Relaxed structures from a DFT study of H on N's site at the threading mixed (a+c) dislocation in GaN (P63mc)

They can include metastable forms and reference structures, such as a clean host or a free molecule. Learned potentials proposed many of the starting structures, and made any amorphous part.

The defect in the dipole's cell (Ga336HN335, charge +1, net moment 1 μB), relaxed in r2SCAN:
672
Lattice="19.2073 -19.3712 2.4399 18.9034 19.3712 -3.2153 0 0 10.3674" pbc="T T T"
N 13.745 12.059 -2.009
N 21.733 9.208 -1.772
N 16.994 11.98 -1.797
N 23.365 11.989 -1.786
N 20.205 11.974 -1.726
N 15.537 14.823 -1.685
N 18.781 14.756 -1.6
N 21.961 14.756 -1.611
Ga 28.048 7.45 -1.537
Ga 13.705 10.139 -1.469
Ga 26.466 10.161 -1.386
N 20.66 17.532 -1.398
N 17.482 17.561 -1.386
Ga 15.314 7.275 -1.349
Ga 26.621 4.713 -1.169
Ga 24.924 7.421 -1.223
Ga 16.927 10.1 -1.223
Ga 23.322 10.153 -1.179
Ga 15.392 12.925 -1.2
Ga 24.963 12.914 -1.183
Ga 18.566 7.338 -1.128
Ga 21.772 7.382 -1.092
Ga 20.144 10.122 -1.126
Ga 18.62 12.886 -1.072
Ga 21.81 12.901 -1.067
Ga 23.51 4.647 -0.973
Ga 20.338 4.607 -0.93
Ga 17.222 15.69 -0.919
Ga 20.41 15.668 -0.898
Ga 25.444 1.918 -0.765
Ga 28.593 2.071 -0.842
Ga 19.132 1.821 -0.65
Ga 22.287 1.867 -0.678
Ga 19.117 18.447 -0.675
Ga 35.362 0.957 -0.61
Ga 32.235 1.204 -0.604
N 32.567 4.756 -0.417
N 7.096 4.649 -0.271
Ga 12.854 0.538 -0.134
Ga 34.174 3.759 -0.132
N 10.37 4.582 -0.097
Ga 9.894 0.843 0.034
Ga 6.75 0.915 0.049
N 8.879 7.411 -0.046
Ga 29.42 -3.55 0.149
Ga 3.591 0.92 0.067
N 29.556 4.802 0.224
N 10.547 10.236 0.15
N 31.312 -4.399 0.313
Ga 16.781 -3.805 0.289
Ga 5.46 3.699 0.271
Ga 8.668 3.668 0.341
N 12.134 7.327 0.256
N 13.742 4.401 0.426
N 27.988 7.472 0.401
Ga 7.224 6.476 0.461
N 13.755 10.156 0.497
Ga 11.94 3.574 0.57
N 15.347 7.268 0.621
N 26.42 10.183 0.558
N 12.208 -4.777 0.708
Ga 31.188 4.082 0.68
Ga 10.44 6.416 0.663
N 24.9 7.419 0.722
N 16.946 10.106 0.74
Ga 15.4 -6.596 0.808
N 26.594 4.696 0.771
Ga 29.613 6.612 0.849
N 18.581 7.321 0.834
N 20.138 10.127 0.829
N 23.297 10.165 0.77
N 15.427 12.949 0.762
N 24.916 12.946 0.765
Ga 31.298 -6.306 0.916
N 17.13 4.497 0.923
N 21.769 7.373 0.861
Ga 12.1 9.201 0.924
N 18.613 12.907 0.885
N 21.78 12.925 0.886
N 20.36 4.577 1.029
N 23.514 4.63 0.976
Ga 13.688 6.282 1.048
Ga 28.031 9.276 1.038
N 17.215 15.721 1.033
N 33.496 -1.687 1.065
N 28.642 2.019 1.099
N 20.376 15.703 1.055
N 7.569 -7.391 1.227
Ga 13.848 -4.065 1.166
N 25.454 1.908 1.19
Ga 15.312 9.148 1.241
Ga 13.759 12.013 1.191
Ga 12.286 -6.588 1.315
N 9.241 -4.669 1.259
N 30.293 -0.509 1.291
N 35.373 1.012 1.35
N 32.256 1.312 1.322
N 16.003 1.641 1.336
N 19.155 1.779 1.308
N 22.31 1.838 1.277
Ga 26.51 6.538 1.282
Ga 24.896 9.248 1.329
N 19.077 18.489 1.278
Ga 33.199 -3.55 1.43
N 27.221 -0.748 1.421
Ga 28.192 3.847 1.357
Ga 16.971 6.386 1.417
Ga 18.541 9.183 1.432
Ga 16.989 11.956 1.423
Ga 23.37 11.987 1.448
Ga 10.705 -9.244 1.477
N 6.185 -4.61 1.501
N 24.176 -0.908 1.549
Ga 20.203 6.443 1.544
Ga 23.379 6.483 1.498
Ga 21.74 9.219 1.46
Ga 20.199 11.965 1.502
Ga 15.58 14.776 1.536
N 11.209 -1.986 1.554
N 21.043 -0.962 1.613
Ga 15.589 3.513 1.572
Ga 25.122 3.756 1.633
Ga 18.778 14.734 1.622
Ga 21.95 14.742 1.619
N 8.075 -1.849 1.685
N 14.757 -1.366 1.685
N 17.883 -1.057 1.693
Ga 18.805 3.648 1.727
Ga 21.99 3.701 1.736
Ga 9.181 -6.506 1.768
Ga 10.843 -3.824 1.839
N 26.048 -3.649 1.841
N 4.921 -1.832 1.774
Ga 35.166 -0.866 1.797
N 12.833 0.571 1.796
N 34.149 3.847 1.802
Ga 17.475 17.53 1.84
Ga 20.641 17.511 1.829
N 22.953 -3.707 1.876
Ga 32.091 -0.61 1.872
Ga 27.098 1.106 1.9
N 19.837 -3.752 1.978
N 29.038 -3.376 1.999
N 3.615 0.943 2.021
N 6.774 0.943 2.003
N 9.907 0.886 1.985
Ga 20.785 0.912 2.037
Ga 23.938 0.966 1.979
Ga 30.37 1.486 1.97
N 23.083 -14.725 2.127
N 24.804 -6.462 2.126
Ga 7.789 -3.708 2.134
Ga 28.87 -1.453 2.078
Ga 17.657 0.83 2.08
Ga 33.864 1.994 2.133
N 19.909 -14.731 2.19
N 23.272 -9.233 2.239
N 21.612 -6.496 2.151
N 16.756 -3.887 2.225
Ga 14.654 0.577 2.236
N 5.486 3.725 2.228
N 21.637 -11.988 2.26
N 24.839 -11.968 2.25
N 20.094 -9.26 2.335
N 26.493 -9.2 2.313
N 18.469 -6.549 2.341
N 28.04 -6.413 2.273
Ga 4.664 -3.692 2.27
Ga 22.662 -1.835 2.318
Ga 25.799 -1.76 2.258
N 8.699 3.705 2.304
N 16.785 -14.678 2.372
N 18.478 -11.984 2.415
Ga 19.524 -1.887 2.4
Ga 12.881 -1.4 2.393
Ga 9.719 -1.001 2.384
N 7.249 6.499 2.421
Ga 19.634 -18.456 2.547
Ga 16.378 -2.041 2.509
Ga 3.376 -0.923 2.51
Ga 6.542 -0.928 2.46
N 11.972 3.602 2.528
N 31.069 3.759 2.492
N 16.94 -9.27 2.594
Ga 21.439 -4.631 2.643
Ga 24.547 -4.588 2.597
Ga 27.617 -4.549 2.564
N 10.475 6.436 2.629
Ga 21.491 -15.686 2.729
N 15.339 -11.953 2.725
N 15.342 -6.569 2.746
Ga 11.571 1.702 2.716
Ga 2.066 1.845 2.748
Ga 8.398 1.822 2.732
Ga 5.231 1.854 2.722
Ga 18.348 -15.687 2.837
Ga 23.233 -12.909 2.85
Ga 23.226 -7.381 2.808
Ga 18.366 -4.694 2.825
Ga 32.685 4.678 2.832
N 29.553 6.545 2.784
Ga 20.07 -12.928 2.932
Ga 21.699 -10.161 2.919
Ga 24.879 -10.127 2.902
Ga 20.081 -7.423 2.92
Ga 26.431 -7.338 2.877
N 31.42 -6.272 2.89
Ga 7.114 4.621 2.95
N 12.133 9.197 2.896
N 13.795 -9.249 2.986
N 13.729 -3.781 2.983
N 13.745 6.293 3.027
N 27.983 9.243 2.978
Ga 18.554 -10.176 3.096
Ga 28.099 -10.1 3.054
Ga 10.371 4.534 3.115
Ga 16.944 -12.902 3.159
N 12.213 -11.903 3.168
Ga 16.967 -7.453 3.208
Ga 29.725 -7.244 3.213
N 26.459 6.488 3.225
Ga 8.864 7.391 3.168
N 15.351 9.135 3.211
N 13.809 11.983 3.162
N 12.224 -6.531 3.254
Ga 15.313 -4.731 3.305
N 28.103 3.742 3.297
N 24.871 9.229 3.275
Ga 15.418 -10.156 3.421
N 10.649 -9.211 3.418
N 33.24 -3.551 3.371
N 16.999 6.364 3.382
N 23.349 6.448 3.448
N 18.558 9.177 3.392
N 21.736 9.207 3.412
Ga 10.507 10.211 3.351
N 17.017 11.964 3.388
N 23.369 11.988 3.397
N 15.542 3.517 3.516
Ga 29.693 4.753 3.456
N 20.197 6.418 3.5
Ga 12.09 7.292 3.464
N 20.215 11.97 3.457
N 15.639 14.805 3.497
Ga 13.837 -12.816 3.561
Ga 13.846 -7.453 3.648
N 25.067 3.696 3.579
Ga 28.049 7.452 3.645
N 18.814 14.75 3.581
N 21.973 14.755 3.572
N 9.12 -6.465 3.711
N 35.141 -0.83 3.745
N 18.771 3.615 3.685
N 21.948 3.656 3.689
Ga 13.768 4.41 3.657
Ga 13.73 10.106 3.704
Ga 12.277 -10.113 3.843
N 10.745 -3.739 3.773
N 32.105 -0.611 3.798
Ga 15.321 7.262 3.834
Ga 26.466 10.163 3.797
N 20.669 17.532 3.785
N 17.503 17.556 3.798
Ga 31.634 -4.5 3.905
N 23.891 0.912 3.936
N 27.064 1.032 3.865
N 30.311 1.341 3.911
Ga 12.358 -4.731 3.955
N 28.859 -1.516 3.998
N 17.613 0.786 4.03
N 20.74 0.861 3.991
Ga 26.624 4.717 4.012
Ga 24.925 7.423 3.961
Ga 16.935 10.09 3.959
Ga 23.323 10.153 4.004
Ga 15.418 12.916 3.968
Ga 24.965 12.914 4
Ga 10.722 -7.42 4.11
N 7.721 -3.657 4.079
Ga 29.376 -3.371 4.058
N 33.847 2.066 4.085
Ga 17.091 4.542 4.138
Ga 18.569 7.334 4.056
Ga 21.772 7.382 4.092
Ga 20.147 10.12 4.057
Ga 18.631 12.883 4.108
Ga 21.815 12.901 4.116
N 4.612 -3.65 4.219
N 25.779 -1.82 4.216
N 14.617 0.547 4.169
Ga 23.508 4.652 4.213
N 22.626 -1.889 4.272
Ga 33.502 -1.739 4.3
N 12.827 -1.326 4.329
N 9.659 -0.947 4.343
Ga 28.614 2.083 4.334
Ga 20.338 4.606 4.254
Ga 17.257 15.68 4.255
Ga 20.424 15.667 4.284
N 19.48 -1.943 4.355
N 6.484 -0.879 4.415
Ga 25.436 1.94 4.428
N 19.651 -18.427 4.502
Ga 7.596 -7.388 4.468
Ga 9.271 -4.693 4.503
N 16.379 -2.121 4.458
N 3.326 -0.88 4.463
Ga 19.131 1.821 4.534
Ga 22.285 1.87 4.507
Ga 19.124 18.445 4.508
N 21.411 -4.671 4.593
N 24.594 -4.61 4.554
N 27.832 -4.49 4.56
Ga 30.324 -0.55 4.619
Ga 35.358 0.958 4.575
Ga 32.201 1.23 4.55
Ga 15.983 1.713 4.56
N 21.509 -15.662 4.683
Ga 6.182 -4.624 4.737
Ga 27.273 -0.739 4.715
N 11.509 1.789 4.674
N 2.016 1.886 4.701
N 5.187 1.895 4.676
N 8.359 1.872 4.689
N 18.354 -15.654 4.787
N 23.247 -12.887 4.805
N 23.22 -7.388 4.762
N 26.477 -7.31 4.841
N 18.296 -4.752 4.769
Ga 11.157 -2.074 4.788
Ga 21.026 -0.923 4.842
Ga 24.169 -0.873 4.777
N 32.604 4.795 4.765
N 20.066 -12.909 4.881
N 21.691 -10.155 4.87
N 24.899 -10.109 4.861
N 20.042 -7.44 4.867
Ga 8.045 -1.882 4.912
Ga 14.731 -1.286 4.924
Ga 17.866 -0.997 4.917
N 7.096 4.649 4.912
N 18.523 -10.174 5.04
N 28.131 -10.094 5.02
Ga 4.896 -1.853 5.003
N 16.917 -12.877 5.1
N 16.901 -7.483 5.15
Ga 22.966 -3.671 5.11
Ga 26.163 -3.601 5.089
Ga 12.854 0.538 5.05
Ga 34.182 3.764 5.051
N 10.37 4.58 5.087
N 8.878 7.408 5.137
N 29.771 -7.25 5.189
N 15.197 -4.822 5.242
Ga 19.836 -3.713 5.213
Ga 9.894 0.843 5.218
Ga 6.75 0.915 5.232
Ga 18.113 -17.516 5.258
Ga 24.8 -6.422 5.344
Ga 3.59 0.92 5.25
N 10.546 10.224 5.327
Ga 19.965 -14.762 5.424
Ga 23.12 -14.749 5.356
N 15.365 -10.171 5.362
Ga 21.617 -6.467 5.381
N 29.543 4.819 5.399
N 12.134 7.32 5.439
N 13.772 -12.853 5.499
Ga 21.67 -11.995 5.493
Ga 24.852 -11.969 5.476
Ga 23.282 -9.215 5.469
Ga 26.492 -9.17 5.533
Ga 28.065 -6.3 5.483
Ga 16.783 -3.803 5.473
Ga 5.46 3.699 5.454
Ga 8.668 3.667 5.525
Ga 16.867 -14.721 5.614
Ga 20.123 -9.247 5.572
N 13.772 -7.488 5.587
Ga 18.493 -6.518 5.581
N 13.743 4.397 5.61
Ga 7.223 6.475 5.645
N 27.983 7.477 5.585
Ga 18.534 -11.997 5.654
N 13.766 10.122 5.681
N 26.419 10.185 5.741
N 12.214 -10.143 5.782
Ga 16.991 -9.276 5.835
N 31.77 -4.554 5.788
Ga 11.94 3.572 5.753
Ga 31.198 4.161 5.807
Ga 10.439 6.413 5.846
N 15.352 7.257 5.807
N 12.209 -4.776 5.892
N 24.902 7.415 5.906
N 16.948 10.099 5.925
N 15.427 12.936 5.945
N 24.916 12.947 5.949
Ga 15.411 -11.981 5.965
N 10.656 -7.441 6.049
Ga 15.402 -6.594 5.991
N 26.598 4.688 5.955
Ga 29.608 6.623 6.03
N 18.584 7.317 6.018
N 21.773 7.369 6.045
N 20.141 10.125 6.013
N 23.298 10.163 5.954
Ga 31.406 -6.382 6.112
N 17.134 4.493 6.108
Ga 12.099 9.19 6.106
N 18.616 12.905 6.069
N 21.782 12.924 6.069
Ga 13.854 -9.276 6.229
N 20.365 4.574 6.213
N 23.525 4.62 6.164
Ga 13.689 6.278 6.232
Ga 28.03 9.279 6.222
N 17.234 15.718 6.22
N 20.382 15.703 6.24
Ga 13.85 -4.064 6.349
N 33.536 -1.703 6.255
N 28.706 2.003 6.295
Ga 12.285 -11.936 6.411
N 7.57 -7.39 6.41
N 9.242 -4.668 6.442
N 25.5 1.877 6.387
Ga 15.321 9.131 6.429
Ga 13.792 11.944 6.394
Ga 12.287 -6.587 6.498
N 30.359 -0.922 6.46
N 35.374 1 6.533
N 32.215 1.259 6.502
N 16.007 1.639 6.52
N 19.162 1.776 6.492
N 22.325 1.832 6.464
Ga 28.192 3.834 6.534
Ga 26.511 6.532 6.465
Ga 24.897 9.246 6.512
N 19.08 18.488 6.462
Ga 33.265 -3.597 6.574
Ga 16.974 6.38 6.602
Ga 18.545 9.18 6.616
Ga 21.742 9.216 6.643
Ga 16.996 11.949 6.605
Ga 23.37 11.986 6.632
Ga 10.705 -9.242 6.66
N 6.19 -4.61 6.684
N 11.21 -1.985 6.737
N 24.2 -0.919 6.73
N 27.323 -0.846 6.667
Ga 20.206 6.44 6.728
Ga 23.383 6.476 6.682
Ga 20.202 11.962 6.685
Ga 15.624 14.765 6.719
N 21.054 -0.965 6.797
Ga 15.591 3.511 6.756
Ga 25.136 3.736 6.819
Ga 18.79 14.73 6.808
Ga 21.953 14.741 6.804
N 8.077 -1.848 6.869
N 14.76 -1.366 6.869
N 17.888 -1.058 6.877
Ga 18.809 3.646 6.911
Ga 21.997 3.696 6.92
Ga 9.182 -6.505 6.952
Ga 10.844 -3.823 7.022
N 4.924 -1.832 6.957
Ga 35.175 -0.884 6.973
N 12.835 0.572 6.979
N 34.138 3.82 6.985
Ga 17.48 17.53 7.024
Ga 20.643 17.511 7.013
N 22.985 -3.708 7.064
N 26.153 -3.674 7.058
Ga 32.083 -0.66 7.061
Ga 27.175 1.052 7.087
N 18.062 -17.468 7.211
N 19.85 -3.752 7.162
H 28.927 -3.491 7.192
N 3.615 0.943 7.205
N 6.774 0.943 7.186
N 9.908 0.887 7.169
Ga 20.795 0.91 7.221
Ga 23.96 0.957 7.163
Ga 30.48 1.799 7.249
N 23.084 -14.723 7.311
N 21.619 -6.494 7.333
N 24.813 -6.463 7.303
Ga 7.791 -3.707 7.318
Ga 28.949 -1.679 7.35
Ga 17.661 0.829 7.264
Ga 33.855 1.959 7.302
N 19.912 -14.729 7.374
N 21.64 -11.986 7.443
N 24.842 -11.962 7.434
N 23.276 -9.23 7.423
N 16.762 -3.886 7.408
Ga 25.815 -1.783 7.442
Ga 14.656 0.576 7.42
N 5.485 3.724 7.412
N 20.098 -9.257 7.519
N 26.506 -9.185 7.495
N 18.474 -6.546 7.524
N 28.084 -6.358 7.465
Ga 4.67 -3.691 7.453
Ga 22.677 -1.837 7.503
N 8.7 3.705 7.488
N 16.793 -14.673 7.558
N 18.483 -11.981 7.599
Ga 19.532 -1.887 7.584
Ga 12.882 -1.4 7.577
Ga 9.72 -1.001 7.567
Ga 6.544 -0.928 7.643
N 31.05 3.747 7.622
N 7.247 6.496 7.605
Ga 19.632 -18.456 7.73
Ga 16.382 -2.041 7.693
Ga 3.38 -0.923 7.693
N 11.972 3.603 7.712
N 16.945 -9.264 7.777
Ga 21.457 -4.63 7.825
Ga 24.596 -4.59 7.769
N 10.475 6.437 7.813
Ga 21.492 -15.686 7.913
N 15.352 -11.939 7.908
N 15.345 -6.567 7.93
Ga 27.764 -4.495 7.886
Ga 11.572 1.702 7.9
Ga 2.066 1.845 7.931
Ga 8.399 1.822 7.916
Ga 5.232 1.854 7.906
Ga 18.352 -15.686 8.021
Ga 23.236 -12.906 8.033
Ga 23.233 -7.377 7.991
Ga 26.446 -7.314 8.038
Ga 18.374 -4.692 8.008
Ga 32.687 4.65 8.021
N 29.554 6.534 7.968
Ga 20.073 -12.926 8.115
Ga 21.702 -10.159 8.103
Ga 24.885 -10.119 8.082
Ga 20.086 -7.42 8.103
N 31.438 -6.393 8.084
Ga 7.114 4.619 8.134
N 12.129 9.202 8.079
Ga 28.098 -10.105 8.236
N 13.798 -9.246 8.17
N 13.731 -3.78 8.167
N 13.744 6.297 8.21
N 27.983 9.24 8.162
Ga 16.949 -12.898 8.342
Ga 18.558 -10.174 8.28
Ga 10.371 4.534 8.299
N 12.216 -11.898 8.353
Ga 16.971 -7.448 8.392
Ga 29.708 -7.276 8.399
N 12.224 -6.53 8.438
N 26.459 6.482 8.409
Ga 8.861 7.386 8.353
N 15.331 9.161 8.399
Ga 15.316 -4.729 8.488
N 33.295 -3.564 8.544
N 28.102 3.73 8.479
N 24.87 9.227 8.458
Ga 10.5 10.197 8.544
Ga 15.425 -10.147 8.606
N 10.649 -9.209 8.601
N 16.993 6.372 8.566
N 23.35 6.445 8.631
Ga 12.091 7.295 8.649
N 18.551 9.184 8.576
Ga 13.852 -12.789 8.748
N 15.541 3.518 8.7
Ga 29.68 4.755 8.66
N 20.194 6.419 8.684
Ga 13.847 -7.45 8.831
N 25.072 3.681 8.763
Ga 13.768 4.413 8.841
N 9.12 -6.464 8.895
Ga 31.847 -4.707 8.907
N 35.143 -0.837 8.93
N 18.77 3.616 8.869
N 21.948 3.653 8.873
Ga 12.277 -10.107 9.026
N 10.746 -3.738 8.957
N 32.113 -0.618 8.994
N 27.083 0.982 9.035
Ga 12.359 -4.73 9.138
N 23.894 0.899 9.118
N 30.312 1.348 9.1
N 17.613 0.786 9.213
N 20.741 0.859 9.174
Ga 10.722 -7.418 9.294
N 7.722 -3.657 9.263
N 28.963 -1.798 9.313
N 33.852 2.059 9.253
Ga 17.089 4.546 9.321
N 4.614 -3.65 9.403
N 25.783 -1.847 9.39
N 14.617 0.547 9.352
N 19.481 -1.945 9.538
N 22.631 -1.893 9.456
Ga 33.511 -1.751 9.477
N 12.827 -1.326 9.512
N 9.66 -0.947 9.526
N 16.379 -2.122 9.642
N 3.327 -0.88 9.647
N 6.485 -0.879 9.599
N 19.652 -18.428 9.686
Ga 7.596 -7.387 9.652
Ga 9.272 -4.693 9.687
N 24.585 -4.631 9.723
Ga 30.317 -0.547 9.737
Ga 15.983 1.713 9.743
N 21.407 -4.675 9.774
N 27.867 -4.546 9.839
N 21.507 -15.664 9.866
N 23.21 -7.395 9.946
Ga 6.183 -4.624 9.921
Ga 27.309 -0.8 9.863
N 11.509 1.79 9.857
N 2.017 1.886 9.884
N 5.187 1.895 9.86
N 8.36 1.873 9.872
N 18.35 -15.658 9.971
N 23.243 -12.891 9.987
N 24.889 -10.12 10.041
N 26.443 -7.342 10.004
N 18.294 -4.754 9.952
Ga 11.157 -2.073 9.972
Ga 21.028 -0.926 10.025
Ga 24.177 -0.881 9.965
N 20.061 -12.912 10.065
N 21.685 -10.159 10.054
N 20.037 -7.444 10.05
Ga 8.045 -1.882 10.096
Ga 14.731 -1.286 10.107
Ga 17.866 -0.998 10.1
N 18.518 -10.179 10.224
N 28.124 -10.101 10.204
Ga 4.897 -1.853 10.187
N 16.91 -12.887 10.285
N 16.898 -7.487 10.334
Ga 22.962 -3.678 10.29
Ga 26.13 -3.617 10.268
Ga 18.111 -17.521 10.44
N 29.734 -7.279 10.369
N 15.196 -4.824 10.425
Ga 19.834 -3.715 10.396
Ga 23.118 -14.752 10.54
N 15.359 -10.182 10.547
Ga 24.786 -6.434 10.532
Ga 19.962 -14.765 10.608
Ga 21.611 -6.47 10.566
N 13.762 -12.879 10.688
Ga 21.666 -11.998 10.676
Ga 24.847 -11.976 10.659
Ga 23.275 -9.221 10.652
Ga 26.476 -9.191 10.716
Ga 28.016 -6.4 10.68
Ga 16.858 -14.733 10.796
Ga 18.528 -12.003 10.837
Ga 20.118 -9.251 10.755
N 13.77 -7.491 10.771
Ga 18.489 -6.521 10.766
N 12.213 -10.149 10.965
Ga 16.986 -9.282 11.02
Ga 15.404 -11.993 11.153
N 10.655 -7.443 11.233
Ga 13.852 -9.279 11.414
Ga 12.283 -11.941 11.597
N 18.064 -17.471 12.394
